Relaxed point defects in SnSi3Cd8O16 (C222)

Each is one defect in a periodic cell, named by the atoms that it adds and removes. Nearby atoms may have rearranged, and its site needn't be the most stable one. Unless it was free, the lattice is the bulk crystal's, which may come from another functional.

O in place of one Si atom (Cd16O33Si5Sn2, charge +2), loosely relaxed in r2SCAN:
56
Lattice="5.9325 5.0025 -6.1547 5.9325 -5.0025 -6.1547 -5.9325 5.0025 -6.1547" pbc="T T T"
O 3.797 6.481 -16.023
Cd 5.895 3.036 -15.363
O 3.85 3.565 -14.632
Si 2.948 2.503 -13.754
Cd 2.901 5.707 -13.805
O 6.9 3.754 -13.397
O 3.81 1.425 -12.866
O 2.072 3.539 -12.827
Cd 5.894 1.769 -12.295
Cd 0.01 3.205 -12.269
O 8.009 1.459 -11.756
O 1.993 6.434 -11.731
O 4.946 3.73 -11.18
O -1.049 8.627 -11.191
O 0.927 1.144 -11.08
Cd 3.011 0.57 -10.846
Si 8.887 2.508 -10.838
Cd 2.855 4.397 -10.805
Si 2.884 7.481 -10.825
Cd 8.914 -0.592 -10.506
O 6.797 -0.945 -10.35
O 5.013 1.013 -10.191
O -0.896 5.953 -10.187
O 0.832 3.92 -10.123
O 3.812 6.457 -9.923
O 2.054 -1.495 -9.848
Si 5.917 -0.015 -9.302
Cd 5.969 3 -9.266
Cd -0.051 1.947 -9.223
Si -0.018 4.973 -9.206
O 3.739 3.467 -8.778
O 2.376 1.846 -8.46
O 5.09 -1.074 -8.379
O 6.766 0.97 -8.303
O 0.84 6.001 -8.266
O -0.859 3.996 -8.181
Cd 3.038 -0.858 -7.753
Cd -2.998 4.325 -7.733
Cd 2.913 6.102 -7.748
O 3.605 3.891 -7.534
O -0.931 1.292 -7.266
O 6.793 3.681 -7.264
O 5.015 -3.666 -7.208
O 2.52 2.031 -7.164
O 3.531 1.146 -6.657
Cd 5.801 1.743 -6.175
Sn -0.002 0.007 -6.11
Cd -0.112 3.234 -6.121
Sn 5.838 4.948 -6.122
O 3.848 -1.49 -5.618
O -2.23 3.522 -5.64
O 0.919 1.386 -5.069
Cd 2.916 0.643 -4.42
O 2.08 -1.433 -3.77
Cd -0.018 1.92 -3.073
O 2.059 1.488 -2.387

O in place of one Si atom (Cd16O33Si5Sn2, charge -2), loosely relaxed in r2SCAN:
56
Lattice="5.9325 5.0025 -6.1547 5.9325 -5.0025 -6.1547 -5.9325 5.0025 -6.1547" pbc="T T T"
O 3.775 6.567 -15.919
Cd 5.935 3.11 -15.472
O 3.946 3.563 -14.59
Cd 2.896 5.657 -13.941
Si 3.022 2.507 -13.765
O 6.815 3.557 -13.384
O 1.231 8.694 -13.057
O 2.096 3.539 -12.881
O 3.877 1.435 -12.848
Cd 6.082 1.27 -12.449
Cd 0.009 3.217 -12.28
Sn 5.881 4.854 -12.298
O 2.069 6.416 -11.786
O 8.09 1.698 -11.729
O 0.859 1.156 -11.273
O -1.044 8.793 -11.173
O 4.844 3.697 -11.13
Cd 8.781 -0.507 -10.92
Cd 2.866 4.446 -10.871
Si 2.956 7.471 -10.881
Cd 2.962 0.563 -10.803
O -0.847 5.998 -10.389
O 5.103 0.933 -10.24
O 0.905 3.906 -10.202
O 3.855 6.434 -9.963
O 2.123 -1.505 -9.917
O 6.942 -1.037 -9.879
Si 0.009 5.016 -9.39
Cd 0.021 1.858 -9.289
Cd 5.901 3.047 -9.252
Si 5.918 0.002 -9.173
O 2.106 1.087 -8.605
O 0.926 6.089 -8.582
O -0.898 4.056 -8.441
O 5.008 -0.965 -8.248
O 6.707 1.085 -8.219
O 4.607 3.996 -7.845
Cd 2.964 5.492 -7.848
Cd 2.954 -0.958 -7.657
O 2.75 2.008 -7.662
Cd -2.891 4.385 -7.722
O -0.928 1.187 -7.282
O 4.919 -3.443 -7.203
O 3.538 1.186 -6.758
O 1.553 4.374 -6.541
Sn 5.752 4.949 -6.397
Cd 5.759 1.89 -6.269
Cd 0.009 3.039 -6.247
O -2.04 3.485 -5.608
O 3.904 -1.315 -5.408
O 0.854 1.21 -5.048
Si 2.976 -2.363 -4.566
Cd 2.929 0.73 -4.528
O 2.033 -1.351 -3.672
Cd -0.021 1.967 -3.051
O 2.138 1.494 -2.41

O in place of one Si atom (Cd16O33Si5Sn2, charge +3, atomic moments summing to 0.9 μB), loosely relaxed in r2SCAN:
56
Lattice="5.9325 5.0025 -6.1547 5.9325 -5.0025 -6.1547 -5.9325 5.0025 -6.1547" pbc="T T T"
Sn 5.883 4.963 -18.408
O 3.809 6.458 -16.034
Cd 5.875 3.032 -15.378
O 3.844 3.553 -14.679
Cd 2.921 5.716 -13.854
Si 2.959 2.504 -13.769
O 6.879 3.735 -13.371
O 3.843 1.457 -12.866
O 2.073 3.553 -12.866
Cd 5.912 1.764 -12.288
Cd 0.023 3.2 -12.282
O 8.02 1.454 -11.756
O 2.04 6.452 -11.761
O 0.929 1.173 -11.071
O 4.953 3.775 -11.089
Cd 3.013 0.617 -10.863
Cd 2.855 4.444 -10.901
Si 2.886 7.51 -10.83
Cd 8.893 -0.597 -10.524
O 6.765 -0.915 -10.348
O -0.839 5.935 -10.213
O 4.997 1.072 -10.135
O 0.909 3.914 -10.094
O 2.016 -1.493 -9.858
O 3.812 6.493 -9.917
Si 5.897 0.003 -9.28
Cd 6.054 3.01 -9.279
Cd -0.075 1.948 -9.213
Si 0.03 4.968 -9.203
O 3.667 3.437 -8.736
O 5.074 -1.069 -8.369
O 2.217 1.624 -8.398
O 6.755 0.973 -8.268
O 0.868 5.999 -8.252
O -0.836 3.993 -8.195
Cd 3.012 -0.866 -7.78
Cd 2.919 6.263 -7.753
Cd -2.976 4.327 -7.715
O 3.457 3.871 -7.592
O 6.787 3.683 -7.276
O 5.015 -3.712 -7.23
O -0.935 1.291 -7.226
O 2.44 1.893 -7.137
O 3.492 1.124 -6.643
Cd 5.859 1.716 -6.17
Sn 0.007 0.011 -6.085
Cd -0.134 3.236 -6.106
O 3.869 -1.507 -5.643
O -2.233 3.579 -5.617
O 0.944 1.394 -5.063
O 4.839 3.595 -5.143
Si 2.985 -2.503 -4.693
Cd 2.946 0.65 -4.374
O 2.138 -1.431 -3.769
Cd 0 1.931 -3.073
O 2.067 1.462 -2.369

O in place of one Si atom (Cd16O33Si5Sn2, charge +1, atomic moments summing to 0.9 μB), loosely relaxed in r2SCAN:
56
Lattice="5.9325 5.0025 -6.1547 5.9325 -5.0025 -6.1547 -5.9325 5.0025 -6.1547" pbc="T T T"
O 3.847 6.482 -16.031
Cd 5.89 3.008 -15.365
O 3.852 3.56 -14.623
Cd 2.893 5.69 -13.78
Si 2.941 2.504 -13.746
O 6.897 3.636 -13.371
O 3.782 1.408 -12.861
O 2.079 3.55 -12.815
Cd 5.882 1.733 -12.286
Sn 5.945 4.958 -12.306
Cd 0.018 3.202 -12.242
O 8.019 1.453 -11.719
O 1.966 6.448 -11.737
O 0.877 1.136 -11.163
O 4.933 3.701 -11.224
O -1.05 8.632 -11.159
Cd 2.955 0.631 -10.773
Cd 2.883 4.411 -10.754
Si 2.861 7.508 -10.846
Cd 8.908 -0.579 -10.499
O 6.785 -0.958 -10.38
O 5.013 1.018 -10.202
O -0.884 5.921 -10.173
O 0.864 3.899 -10.095
O 2.023 -1.493 -9.859
O 3.794 6.499 -9.939
Si 5.916 -0.02 -9.326
Cd 6.003 2.999 -9.285
Cd 0.015 1.881 -9.2
Si -0.012 4.941 -9.19
O 3.985 3.824 -8.746
O 2.137 1.316 -8.452
O 5.087 -1.061 -8.394
O 6.799 0.963 -8.354
O -0.864 3.964 -8.18
O 0.837 5.964 -8.238
Cd 3.018 -0.758 -7.766
Cd 2.902 6.24 -7.75
Cd -3.001 4.352 -7.707
O 3.728 4.103 -7.441
O 2.554 2.019 -7.275
O 5.023 -3.589 -7.225
O -0.964 1.258 -7.238
O 6.796 3.68 -7.249
O 3.541 1.192 -6.631
Cd 5.764 1.751 -6.202
Sn 5.754 4.939 -6.179
Cd -0.113 3.183 -6.141
O 3.844 -1.484 -5.623
O -2.234 3.552 -5.636
O 0.887 1.334 -5.067
Si 2.982 -2.493 -4.668
Cd 2.921 0.654 -4.457
O 2.118 -1.433 -3.741
Cd -0.031 1.921 -3.089
O 2.057 1.513 -2.408

O in place of one Si atom (Cd16O33Si5Sn2, charge -1, atomic moments summing to 0.9 μB), loosely relaxed in r2SCAN:
56
Lattice="5.9325 5.0025 -6.1547 5.9325 -5.0025 -6.1547 -5.9325 5.0025 -6.1547" pbc="T T T"
O 3.744 6.464 -16.024
Cd 5.93 3.087 -15.446
O 3.875 3.543 -14.664
Cd 2.896 5.667 -13.961
Si 2.954 2.511 -13.795
O 6.8 3.667 -13.394
O 1.221 8.723 -13.101
O 3.796 1.441 -12.864
O 2.061 3.559 -12.897
Cd 5.898 1.726 -12.322
Sn 5.91 5.007 -12.302
Cd -0.006 3.242 -12.231
O 7.99 1.538 -11.786
O 2.111 6.415 -11.795
O 0.83 1.148 -11.216
O 4.914 3.717 -11.216
O -0.965 8.714 -11.191
Cd 2.908 4.416 -10.876
Si 2.989 7.459 -10.871
Cd 8.844 -0.666 -10.827
Cd 2.905 0.539 -10.807
Si 8.839 2.525 -10.803
O -0.829 5.942 -10.355
O 4.989 1.021 -10.19
O 6.819 -0.961 -10.07
O 0.956 3.931 -10.135
O 3.884 6.406 -9.975
O 2.134 -1.553 -9.882
Cd -0.033 1.886 -9.279
Si 0.014 4.996 -9.312
Si 5.873 0.049 -9.212
Cd 5.903 3.102 -9.211
O 2.115 1.148 -8.478
O -0.905 3.989 -8.419
O 0.832 6.05 -8.375
O 5.025 -0.957 -8.266
O 6.714 1.085 -8.254
O 4.594 4.073 -7.883
Cd 2.933 5.542 -7.792
Cd 2.972 -1.006 -7.683
O 2.966 2.009 -7.722
Cd -2.889 4.369 -7.729
O -0.956 1.285 -7.287
O 4.916 -3.41 -7.162
O 3.637 1.196 -6.772
O 1.975 3.854 -6.646
Sn 5.735 4.958 -6.394
Cd 5.868 1.872 -6.226
Cd 0.025 3.248 -6.181
O -2.033 3.519 -5.576
O 3.815 -1.398 -5.489
O 0.928 1.3 -5.05
Cd 2.946 0.645 -4.508
O 2.006 -1.444 -3.74
Cd -0.036 1.997 -3.04
O 2.082 1.487 -2.432

O in place of one Sn atom (Cd16O33Si6Sn, charge -2), loosely relaxed in r2SCAN:
56
Lattice="5.9325 5.0025 -6.1547 5.9325 -5.0025 -6.1547 -5.9325 5.0025 -6.1547" pbc="T T T"
O 5.729 5.164 -17.805
O 5.148 3.977 -17.113
O 3.658 6.666 -15.927
Cd 6.055 3.054 -15.29
O 3.932 3.602 -14.553
Si 3.015 2.476 -13.786
Cd 2.865 5.67 -13.839
O 6.913 3.714 -13.332
O 3.825 1.387 -12.852
O 2.029 3.383 -12.832
Cd 0.064 7.154 -12.352
Cd 5.935 1.733 -12.282
Sn 5.929 4.995 -12.222
O 8.06 1.444 -11.79
O 2.054 6.386 -11.744
O 4.929 3.634 -11.261
Cd 2.927 0.422 -10.878
Si 3.05 7.371 -10.882
O 0.748 0.868 -10.812
Cd 2.865 4.251 -10.763
Cd 8.926 -0.503 -10.726
O 6.83 -0.992 -10.199
O 4.985 0.956 -10.249
O 0.772 3.904 -10.2
O -0.794 6.107 -10.152
O 4.042 6.273 -10.202
O 2.259 -1.67 -9.808
Si 5.907 0.009 -9.279
Si 0.015 5.008 -9.252
Cd 5.843 3.161 -9.173
Cd -0.141 1.971 -9.106
O 3.662 3.455 -8.69
O 6.798 1.022 -8.386
O 5.031 -0.965 -8.333
O 1.934 1.419 -8.298
O -0.92 4.078 -8.27
O 0.982 5.924 -8.301
Cd -3.045 4.313 -7.793
Cd 3.012 -0.648 -7.717
Cd 3.094 5.662 -7.735
Si 2.913 2.516 -7.578
O 5.011 -3.635 -7.439
O 6.903 3.698 -7.391
O -1.016 1.252 -7.166
O 3.914 1.59 -6.663
O 2.152 3.628 -6.631
Cd 5.852 -2.047 -6.236
Cd 0.027 3.256 -6.131
O -2.106 3.49 -5.652
O 3.849 -1.408 -5.585
O 1.009 1.352 -5.126
Si 2.869 -2.409 -4.723
Cd 3.072 0.71 -4.631
O 1.85 -1.315 -4.075
Cd 0.096 1.865 -3.072
O 2.27 1.515 -2.566

O in place of one Sn atom (Cd16O33Si6Sn, charge -1, atomic moments summing to 0.9 μB), loosely relaxed in r2SCAN:
56
Lattice="5.9325 5.0025 -6.1547 5.9325 -5.0025 -6.1547 -5.9325 5.0025 -6.1547" pbc="T T T"
O 5.924 5.004 -17.966
O 5.189 4.024 -17.186
O 3.706 6.576 -15.981
Cd 6.054 3.05 -15.31
O 3.929 3.552 -14.626
Si 3.006 2.474 -13.787
Cd 2.893 5.628 -13.847
O 6.907 3.731 -13.34
O 2.049 3.445 -12.866
O 3.808 1.409 -12.819
Cd 5.916 1.741 -12.291
Cd 0.041 6.975 -12.343
Sn 5.918 5.01 -12.24
O 8.024 1.465 -11.781
O 2.086 6.396 -11.728
O 4.927 3.662 -11.252
O 0.737 0.894 -10.967
Si 3.043 7.418 -10.861
Cd 8.916 -0.514 -10.762
Cd 2.948 0.488 -10.79
Si 8.813 2.569 -10.848
Cd 2.871 4.298 -10.751
O 6.834 -0.992 -10.179
O 5.013 0.984 -10.194
O 0.771 3.901 -10.223
O -0.79 6.103 -10.206
O 4.029 6.352 -10.117
O 2.235 -1.606 -9.812
Si -0.003 5 -9.274
Si 5.924 0.004 -9.245
Cd 5.829 3.13 -9.19
Cd -0.133 1.96 -9.144
O 3.685 3.519 -8.663
O 1.97 1.455 -8.444
O 5.044 -0.984 -8.305
O 6.806 1.014 -8.327
O -0.957 4.073 -8.316
O 0.959 5.922 -8.322
Cd -3.071 4.332 -7.754
Cd 3.01 -0.63 -7.698
Cd 3.063 5.67 -7.725
Si 2.908 2.525 -7.618
O 5.006 -3.631 -7.338
O 6.842 3.646 -7.326
O -1.012 1.276 -7.181
O 3.869 1.55 -6.707
O 2.121 3.598 -6.644
Cd 5.865 -1.962 -6.202
Cd 0.006 3.26 -6.124
O 3.816 -1.4 -5.569
O -2.119 3.532 -5.646
O 1.003 1.333 -5.102
Cd 3.05 0.692 -4.604
O 1.922 -1.372 -3.904
Cd 0.086 1.876 -3.039
O 2.229 1.474 -2.515

O in place of one Sn atom (Cd16O33Si6Sn, charge +1, atomic moments summing to 0.8 μB), loosely relaxed in r2SCAN:
56
Lattice="5.9325 5.0025 -6.1547 5.9325 -5.0025 -6.1547 -5.9325 5.0025 -6.1547" pbc="T T T"
O 3.789 6.43 -15.993
Cd 6.022 3.019 -15.354
O 3.885 3.502 -14.881
Si 3.002 2.512 -13.876
Cd 2.899 5.649 -13.888
O 6.884 3.708 -13.377
O 2.127 3.578 -12.978
O 3.864 1.485 -12.921
Cd 5.924 1.746 -12.297
Cd -0.007 6.565 -12.299
O -0.007 9.592 -12.297
O 2.085 6.459 -11.778
O 7.985 1.485 -11.673
O -0.745 8.822 -11.46
O 4.969 3.711 -11.22
O 0.956 1.397 -11.141
Cd 2.934 0.607 -10.798
Cd 8.862 -0.58 -10.712
Si 8.846 2.513 -10.719
Cd 2.945 4.378 -10.739
O 6.76 -1.006 -10.15
O 0.874 3.98 -10.239
O -0.817 6.05 -10.159
O 4.961 0.967 -10.14
O 3.938 6.487 -10.036
O 2.115 -1.48 -9.906
Si 5.873 -0.013 -9.201
Cd -0.065 1.918 -9.179
Cd 5.829 3.023 -9.242
Si 0.046 4.987 -9.243
O 3.806 3.524 -8.534
O 1.985 1.484 -8.413
O 6.738 1.048 -8.287
O -0.844 3.995 -8.297
O 0.958 5.965 -8.303
O 5.046 -1.019 -8.205
Cd 2.975 -0.628 -7.701
Cd -2.945 4.424 -7.728
Si 2.941 2.508 -7.562
Cd 2.982 5.608 -7.638
O 4.961 -3.603 -7.31
O -1.02 1.306 -7.192
O 6.664 3.809 -6.971
O 3.833 1.458 -6.664
O 2.159 3.601 -6.591
Cd 5.924 -1.85 -6.145
Sn -0.006 0.027 -6.145
Cd -0.009 3.263 -6.146
O -2.175 3.603 -5.697
O 3.791 -1.426 -5.461
O 1.01 1.304 -5.099
Si -2.955 2.508 -4.726
Cd 3.021 0.645 -4.554
O 2.033 -1.499 -3.558
Cd 0.052 1.921 -3.114
O 2.126 1.427 -2.447

Cd in place of one O atom (Cd17O31Si6Sn2, charge +2), loosely relaxed in r2SCAN:
56
Lattice="5.9325 5.0025 -6.1547 5.9325 -5.0025 -6.1547 -5.9325 5.0025 -6.1547" pbc="T T T"
O 3.882 6.492 -16.163
Cd 5.895 3.067 -15.419
O 3.78 3.521 -14.634
Si 2.96 2.372 -13.81
Cd 2.793 5.464 -13.736
O 6.832 3.74 -13.477
O 3.885 1.36 -12.897
O 1.969 3.256 -12.794
Cd 6.006 1.746 -12.434
Sn 0.253 0.063 -12.176
Sn 5.901 4.92 -12.246
O 8.069 1.435 -11.821
O 2.044 6.372 -11.669
O 4.919 3.621 -11.196
O -0.902 8.791 -11.222
Cd 3.404 0.27 -10.977
Cd 1.502 2.084 -10.861
Si 2.958 7.443 -10.84
Cd 8.933 -0.612 -10.735
Cd 3.04 4.533 -10.576
O 5.273 1.034 -10.274
O 0.873 4.047 -10.28
O -0.883 6.029 -10.195
O 6.906 -1.084 -10.076
O 2.089 -1.408 -10.035
O 3.856 6.506 -9.83
Si 5.957 -0.044 -9.259
Si 0.025 5.033 -9.271
Cd 5.897 3.042 -9.19
Cd -0.343 1.936 -8.839
O 4.851 -1.021 -8.556
O 1.886 1.653 -8.622
O 3.802 3.575 -8.579
O 0.955 6.027 -8.378
O -0.829 4.041 -8.281
O 6.691 0.832 -8.101
Cd 2.853 -0.527 -7.86
Cd -2.971 4.194 -7.896
Cd 3.039 5.722 -7.661
Si 2.897 2.577 -7.647
O 5.132 -3.704 -7.17
O 6.877 3.676 -7.232
O -1.185 1.165 -7.031
O 3.737 1.43 -6.83
O 2.103 3.619 -6.671
Cd 5.677 -1.515 -6.531
Cd 5.857 1.836 -6.127
Cd 0.083 3.227 -6.029
O 3.737 -1.361 -5.657
O -2.047 3.357 -5.703
O 0.957 1.261 -5.1
Si 2.951 -2.487 -4.746
Cd 2.996 0.658 -4.63
O 2.025 -1.528 -3.791
Cd 0.052 1.836 -3.077
O 2.138 1.325 -2.451

Cd in place of one O atom (Cd17O31Si6Sn2, charge +4), loosely relaxed in r2SCAN:
56
Lattice="5.9325 5.0025 -6.1547 5.9325 -5.0025 -6.1547 -5.9325 5.0025 -6.1547" pbc="T T T"
O 3.775 6.369 -16.064
Cd 6.055 3.08 -15.345
O 3.913 3.512 -14.645
Cd 3.21 5.558 -13.775
Si 2.919 2.55 -13.738
O 6.969 3.662 -13.396
O 2.042 3.728 -12.939
O 3.694 1.501 -12.721
Cd 5.842 1.819 -12.434
Sn 0.061 0.014 -12.247
Cd 0.137 6.841 -12.149
O 2.361 6.756 -12.024
O 7.95 1.447 -11.753
O 4.95 3.794 -11.308
O 0.887 1.449 -11.244
O -0.785 8.68 -11.138
Si 8.914 2.462 -10.895
Cd 2.856 4.355 -10.763
Cd 9.026 -0.929 -10.649
Cd 2.872 1.049 -10.588
O 6.876 -0.881 -10.178
O 0.789 4.01 -10.192
O -0.874 6.07 -10.174
O 2.156 -1.335 -10.084
O 4.99 0.905 -10.109
Si 5.286 -0.688 -9.914
O 7.913 3.287 -9.831
O 3.657 6.309 -9.803
Cd 7.094 1.258 -9.485
Cd -0.041 1.969 -9.283
Cd 5.731 3.778 -9.258
Si -0.057 5.019 -9.229
O 3.687 3.464 -8.734
O 4.979 -1.255 -8.44
O 2.02 1.402 -8.388
O -0.961 4.031 -8.266
O 0.82 5.984 -8.248
Cd -3.028 4.472 -7.898
Cd 3.019 -0.671 -7.751
Cd 2.869 5.581 -7.657
Si 3.069 2.426 -7.637
O 6.837 3.749 -7.344
O 4.913 -3.807 -7.199
O -0.786 1.374 -7.248
O 4.098 1.4 -6.859
O 2.346 3.456 -6.563
Cd 0.221 3.232 -6.449
Cd 5.883 -1.72 -6.216
Sn 0.131 0.018 -6.2
O 3.803 -1.397 -5.543
O -1.456 3.453 -4.95
O 1.019 1.21 -4.941
Cd 3.098 0.756 -4.749
Si -2.844 2.51 -4.595
Cd -0.048 1.691 -3.002
O 2.045 1.518 -2.353

Cd in place of one O atom (Cd17O31Si6Sn2, charge +3, atomic moments summing to 0.8 μB), loosely relaxed in r2SCAN:
56
Lattice="5.9325 5.0025 -6.1547 5.9325 -5.0025 -6.1547 -5.9325 5.0025 -6.1547" pbc="T T T"
O 3.95 6.482 -16.24
Cd 5.87 3.065 -15.396
O 3.733 3.493 -14.617
Si 2.939 2.322 -13.8
Cd 2.806 5.454 -13.731
O 6.837 3.749 -13.493
O 3.877 1.335 -12.872
O 1.94 3.176 -12.755
Cd 6.006 1.752 -12.433
Sn 5.897 4.917 -12.256
Sn 0.188 0.004 -12.231
O 8.07 1.432 -11.83
O 2.041 6.367 -11.66
O 4.906 3.627 -11.205
O -0.914 8.78 -11.199
Cd 3.464 0.239 -10.979
Cd 1.602 2.127 -10.837
Si 2.939 7.461 -10.849
Cd 8.912 -0.608 -10.73
Cd 3.055 4.573 -10.549
O 5.297 1.037 -10.26
O 0.861 4.068 -10.299
O -0.906 6.036 -10.196
O 2.049 -1.339 -10.11
O 6.903 -1.095 -10.074
O 3.808 6.563 -9.773
Si 0.017 5.046 -9.275
Si 5.968 -0.051 -9.246
Cd 5.91 3.037 -9.215
Cd -0.331 1.957 -8.856
O 1.918 1.664 -8.675
O 3.831 3.607 -8.573
O 4.857 -1.021 -8.539
O 0.94 6.056 -8.387
O -0.814 4.046 -8.276
O 6.707 0.816 -8.08
Cd -2.953 4.154 -7.903
Cd 2.862 -0.525 -7.848
Si 2.914 2.597 -7.665
Cd 3.018 5.746 -7.654
O 6.884 3.639 -7.232
O 5.147 -3.659 -7.125
O -1.175 1.158 -7.064
O 3.733 1.441 -6.844
O 2.103 3.628 -6.695
Cd 5.674 -1.447 -6.483
Cd 5.849 1.792 -6.116
Cd 0.095 3.224 -6.038
O 3.711 -1.338 -5.673
O -2.037 3.33 -5.714
O 0.939 1.257 -5.091
Si 2.968 -2.492 -4.763
Cd 2.972 0.656 -4.621
O 2.049 -1.569 -3.767
Cd 0.04 1.858 -3.078
O 2.107 1.273 -2.423

Cd in place of one Si atom (Cd17O32Si5Sn2, charge -2), relaxed in r2SCAN:
56
Lattice="5.9325 5.0025 -6.1547 5.9325 -5.0025 -6.1547 -5.9325 5.0025 -6.1547" pbc="T T T"
O 3.8 6.419 -15.965
Cd 5.936 3.072 -15.415
O 3.876 3.519 -14.678
Cd 2.934 5.616 -13.886
Si 2.969 2.501 -13.76
O 6.925 3.598 -13.407
O 3.805 1.42 -12.849
O 2.13 3.58 -12.848
Cd 5.908 1.713 -12.303
Cd 0.028 3.285 -12.303
Cd 0.008 6.725 -12.307
O 2.127 6.402 -11.842
O 7.956 1.542 -11.621
O 0.907 1.304 -11.349
O 5.029 3.694 -11.343
O -1.005 8.723 -11.256
Si 2.968 7.498 -10.952
Cd 8.824 -0.628 -10.723
Cd 2.891 0.588 -10.683
Cd 3.043 4.4 -10.679
O 4.999 0.978 -10.156
O 0.935 4.012 -10.151
O 6.786 -1.04 -10.087
O -0.848 6.037 -10.092
O 3.937 6.545 -10.064
O 2.014 -1.56 -10.043
Cd -0.018 1.9 -9.277
Cd 5.942 3.095 -9.271
Si 5.901 0 -9.206
Si 0.034 4.998 -9.207
O 1.852 0.969 -8.7
O 4.068 4.011 -8.688
O 5.07 -1.037 -8.261
O 6.799 1.04 -8.33
O -0.866 3.962 -8.327
O 0.867 6.036 -8.266
Cd 3.023 -0.71 -7.673
Cd 2.933 2.5 -7.67
Cd -2.935 4.389 -7.739
Cd 2.914 5.71 -7.677
O 4.943 -3.6 -7.26
O -0.973 1.313 -7.216
O 6.907 3.688 -7.215
O 3.981 1.019 -6.545
O 1.944 3.999 -6.532
Sn 0.084 -0.002 -6.252
Sn 5.846 5.001 -6.255
Cd -0.015 3.284 -6.145
O -2.136 3.597 -5.692
O 3.914 -1.539 -5.46
O 1.012 1.287 -5.113
Si 2.964 -2.499 -4.566
Cd 3.047 0.63 -4.576
O 2.124 -1.412 -3.66
Cd 0.005 1.928 -3.11
O 2.063 1.484 -2.373

Cd in place of one Si atom (Cd17O32Si5Sn2, charge -1, atomic moments summing to 0.9 μB), relaxed in r2SCAN:
56
Lattice="5.9325 5.0025 -6.1547 5.9325 -5.0025 -6.1547 -5.9325 5.0025 -6.1547" pbc="T T T"
O 3.799 6.416 -15.979
Cd 5.922 3.067 -15.416
O 3.87 3.521 -14.688
Cd 2.935 5.619 -13.885
Si 2.967 2.501 -13.765
O 6.906 3.605 -13.399
O 2.127 3.577 -12.851
O 3.806 1.425 -12.85
Cd 5.9 1.72 -12.3
Cd 0.033 3.279 -12.3
Cd 0.029 6.727 -12.314
O 2.135 6.403 -11.827
O 7.964 1.529 -11.644
O 0.911 1.293 -11.299
O 5.022 3.706 -11.294
Si 2.968 7.5 -10.933
Cd 8.825 -0.624 -10.719
Cd 2.906 0.586 -10.69
Si 8.897 2.5 -10.736
Cd 3.025 4.408 -10.691
O 4.993 0.995 -10.15
O 6.78 -1.026 -10.128
O 0.939 3.999 -10.147
O -0.845 6.024 -10.131
O 2.015 -1.549 -10.021
O 3.934 6.539 -10.04
Cd -0.033 1.905 -9.263
Cd 5.96 3.093 -9.261
Si 5.901 0.006 -9.217
Si 0.032 4.993 -9.218
O 1.869 0.993 -8.654
O 4.055 4.002 -8.65
O 5.077 -1.037 -8.274
O 6.801 1.039 -8.333
O -0.869 3.964 -8.331
O 0.858 6.037 -8.276
Cd 3.018 -0.767 -7.685
Cd 2.958 2.499 -7.66
Cd -2.937 4.386 -7.735
Cd 2.914 5.768 -7.686
O 4.959 -3.607 -7.25
O -0.968 1.31 -7.213
O 6.899 3.691 -7.215
O 3.984 1.012 -6.58
O 1.946 3.992 -6.576
Sn 0.073 -0.002 -6.227
Cd -0.034 3.276 -6.157
Sn 5.856 5.002 -6.231
O -2.14 3.601 -5.676
O 3.903 -1.531 -5.486
O 1.031 1.297 -5.125
O 4.907 3.705 -5.119
Cd 3.042 0.62 -4.568
O 2.128 -1.415 -3.672
Cd 0.017 1.934 -3.109
O 2.067 1.48 -2.381

Si in place of one O atom (Cd16O31Si7Sn2, charge +2), loosely relaxed in r2SCAN:
56
Lattice="5.9325 5.0025 -6.1547 5.9325 -5.0025 -6.1547 -5.9325 5.0025 -6.1547" pbc="T T T"
O 4.026 6.446 -16.348
Cd 5.847 3.047 -15.425
O 3.674 3.671 -14.593
Si 2.955 2.399 -13.898
Cd 2.813 5.741 -13.812
O 6.672 3.659 -13.489
O 1.042 8.799 -13.229
O 3.871 1.472 -12.929
O 1.748 3.113 -12.914
Sn 5.888 5.018 -12.299
Cd -0.004 6.91 -12.268
Cd 5.842 1.862 -12.13
Sn 0.283 0.163 -12.019
O 7.892 1.396 -11.654
O 2.131 6.441 -11.736
Si 1.87 2.986 -11.262
O -0.92 8.812 -11.184
O 5.164 3.77 -11.014
Cd 3 0.591 -10.786
Si 8.825 2.46 -10.809
O 0.466 3.733 -10.717
Cd 8.88 -0.691 -10.633
O 5.035 1.074 -10.166
O 6.782 -1.02 -10.089
Cd 3.332 4.668 -10.149
O -0.762 6.029 -10.121
O 2.043 -1.449 -9.976
Si 0.145 4.873 -9.433
Si 5.833 0.003 -9.24
Cd -0.13 1.835 -9.057
Cd 6.014 3.078 -9.003
O 1.526 5.49 -8.915
O 4.768 -0.98 -8.501
O 1.981 1.605 -8.511
O 3.965 3.522 -8.306
O -0.646 3.988 -8.33
O 6.674 0.889 -8.149
Cd 2.725 -0.563 -7.873
Cd -2.827 4.27 -7.774
Si 2.967 2.504 -7.504
Cd 3.024 5.581 -7.32
O 5.122 -3.781 -7.193
O -1.102 1.307 -7.153
O 3.811 1.363 -6.688
Cd 5.318 -1.658 -6.557
O 2.134 3.549 -6.55
Cd 0.016 3.276 -6.063
O 3.401 -1.364 -5.68
O -2.117 3.668 -5.678
O 1.027 1.3 -5.169
Si -2.936 2.566 -4.748
Cd 3.054 0.65 -4.629
O -1.858 1.68 -3.903
O 2.181 -1.691 -3.473
Cd 0.13 1.876 -3.103
O 2.224 1.358 -2.586
